Relaxed crystal structures

BaGa2O4 (I-4), relaxed in r2SCAN:
{"group": "I-4", "cell": {"a": 5.596, "c": 7.413}, "sites": [["Ba", "2b", 0, 0, 0.5], ["Ga", "2a", 0, 0, 0], ["Ga", "2c", 0, 0.5, 0.25], ["O", "8g", 0.1365, 0.2416, 0.1355]]}

BaThO3 (R-3c), relaxed in r2SCAN:
{"group": "R-3c", "cell": {"a": 6.411, "c": 15.498}, "sites": [["Ba", "6a", 0, 0, 0.25], ["Th", "6b", 0, 0, 0], ["O", "18e", 0.4146, 0, 0.25]]}

BaThO3 (R3c), relaxed in r2SCAN:
{"group": "R3c", "cell": {"a": 6.404, "c": 15.548}, "sites": [["Ba", "6a", 0, 0, 0.266], ["Th", "6a", 0, 0, 0.0075], ["O", "18b", 0.4212, 0.011, 0.2514]]}

BaO2 (P63/mmc), relaxed in r2SCAN:
{"group": "P6_3/mmc", "cell": {"a": 4.467, "c": 6.866}, "sites": [["Ba", "2d", "1/3", "2/3", 0.75], ["O", "4f", "1/3", "2/3", 0.1415]]}

BaPa2O6 (R32), relaxed in r2SCAN:
{"group": "R32", "cell": {"a": 6.135, "c": 14.95}, "sites": [["Ba", "3a", 0, 0, 0], ["Pa", "6c", 0, 0, 0.2504], ["O", "9d", 0.449, 0, 0], ["O", "9e", 0.5293, 0, 0.5]]}

BaZnO2 (P63/mmc), relaxed in r2SCAN:
{"group": "P6_3/mmc", "cell": {"a": 3.96, "c": 12.677}, "sites": [["Ba", "2c", "1/3", "2/3", 0.25], ["Zn", "2a", 0, 0, 0], ["O", "4e", 0, 0, 0.1378]]}
